Relaxed surfaces of Ti2Al5Ga2 (I4/mmm)

Miller indices refer to the conventional cell with roughly a = 3.8 Å, c = 39.0 Å. A slab's termination, or an adsorbate's site, needn't be the most stable one. Unless it was free, the lattice is the bulk crystal's, which may come from another functional.

A (001) slab (10 Al, 4 Ga and 4 Ti atoms), relaxed in r2SCAN:
18
Lattice="3.8531 0 0 0 3.8531 0 0 0 31.4605" pbc="T T F"
Ga 1.927 0 7.321
Ga 0 1.927 7.321
Ti 0 0 9.312
Al 1.927 1.927 9.473
Al 1.927 0 11.481
Al 0 1.927 11.481
Al 0 0 13.627
Ti 1.927 1.927 13.593
Al 1.927 0 15.73
Al 0 1.927 15.73
Al 1.927 1.927 17.834
Ti 0 0 17.867
Al 1.927 0 19.98
Al 0 1.927 19.98
Al 0 0 21.987
Ti 1.927 1.927 22.149
Ga 1.927 0 24.14
Ga 0 1.927 24.14

A (001) slab with Cl added as an adsorbate (20 Al, 1 Cl, 8 Ga and 8 Ti atoms), relaxed in r2SCAN with the first 28 atoms held:
37
Lattice="3.8531 3.8531 0 -3.8531 3.8531 0 0 0 31.4605" pbc="T T F"
Ga 0 1.927 6.071
Ga -1.927 3.853 6.071
Ga 1.927 3.853 6.071
Ga 0 5.78 6.071
Ti 0 0 8.062
Ti 0 3.853 8.062
Al -1.927 1.927 8.223
Al 1.927 1.927 8.223
Al 0 1.927 10.231
Al -1.927 3.853 10.231
Al 1.927 3.853 10.231
Al 0 5.78 10.231
Ti -1.927 1.927 12.343
Ti 1.927 1.927 12.343
Al 0 0 12.377
Al 0 3.853 12.377
Al 0 1.927 14.48
Al -1.927 3.853 14.48
Al 1.927 3.853 14.48
Al 0 5.78 14.48
Ti 0 0 16.617
Al -1.927 1.927 16.584
Al 1.927 1.927 16.584
Ti 0 3.853 16.617
Al 0 1.927 18.73
Al -1.927 3.853 18.73
Al 1.927 3.853 18.73
Al 0 5.78 18.73
Al -0.011 0.011 20.593
Al -0.007 3.86 20.793
Ti -1.926 5.779 20.946
Ti -1.931 1.931 20.978
Ga 0.01 1.795 22.771
Ga 2.058 3.843 22.771
Ga -2.025 3.851 22.873
Ga 0.002 5.879 22.873
Cl -0.589 4.442 24.775

A (001) slab with Cl added as an adsorbate (20 Al, 1 Cl, 8 Ga and 8 Ti atoms), relaxed in r2SCAN with the first 28 atoms held:
37
Lattice="3.8531 3.8531 0 -3.8531 3.8531 0 0 0 31.4605" pbc="T T F"
Ga 0 1.927 6.071
Ga -1.927 3.853 6.071
Ga 1.927 3.853 6.071
Ga 0 5.78 6.071
Ti 0 0 8.062
Ti 0 3.853 8.062
Al -1.927 1.927 8.223
Al 1.927 1.927 8.223
Al 0 1.927 10.231
Al -1.927 3.853 10.231
Al 1.927 3.853 10.231
Al 0 5.78 10.231
Ti -1.927 1.927 12.343
Ti 1.927 1.927 12.343
Al 0 0 12.377
Al 0 3.853 12.377
Al 0 1.927 14.48
Al -1.927 3.853 14.48
Al 1.927 3.853 14.48
Al 0 5.78 14.48
Ti 0 0 16.617
Al -1.927 1.927 16.584
Al 1.927 1.927 16.584
Ti 0 3.853 16.617
Al 0 1.927 18.73
Al -1.927 3.853 18.73
Al 1.927 3.853 18.73
Al 0 5.78 18.73
Al 0 3.853 20.575
Al 0 0 20.774
Ti -1.927 1.927 20.972
Ti 1.927 1.927 20.972
Ga 0 2.039 22.811
Ga -1.814 3.853 22.811
Ga 1.814 3.853 22.811
Ga 0 5.667 22.811
Cl 0 0 24.652

A (001) slab with Cl added as an adsorbate (20 Al, 1 Cl, 8 Ga and 8 Ti atoms), relaxed in r2SCAN with the first 28 atoms held:
37
Lattice="3.8531 3.8531 0 -3.8531 3.8531 0 0 0 31.4605" pbc="T T F"
Ga 0 1.927 6.071
Ga -1.927 3.853 6.071
Ga 1.927 3.853 6.071
Ga 0 5.78 6.071
Ti 0 0 8.062
Ti 0 3.853 8.062
Al -1.927 1.927 8.223
Al 1.927 1.927 8.223
Al 0 1.927 10.231
Al -1.927 3.853 10.231
Al 1.927 3.853 10.231
Al 0 5.78 10.231
Ti -1.927 1.927 12.343
Ti 1.927 1.927 12.343
Al 0 0 12.377
Al 0 3.853 12.377
Al 0 1.927 14.48
Al -1.927 3.853 14.48
Al 1.927 3.853 14.48
Al 0 5.78 14.48
Ti 0 0 16.617
Al -1.927 1.927 16.584
Al 1.927 1.927 16.584
Ti 0 3.853 16.617
Al 0 1.927 18.73
Al -1.927 3.853 18.73
Al 1.927 3.853 18.73
Al 0 5.78 18.73
Al 0.029 3.853 20.739
Al 3.825 3.853 20.739
Ti -1.927 1.958 20.913
Ti -1.927 5.749 20.913
Ga 0 1.927 22.781
Ga 0 5.78 22.781
Ga 1.927 3.853 22.921
Ga -1.927 3.853 22.992
Cl -1.927 3.853 25.203
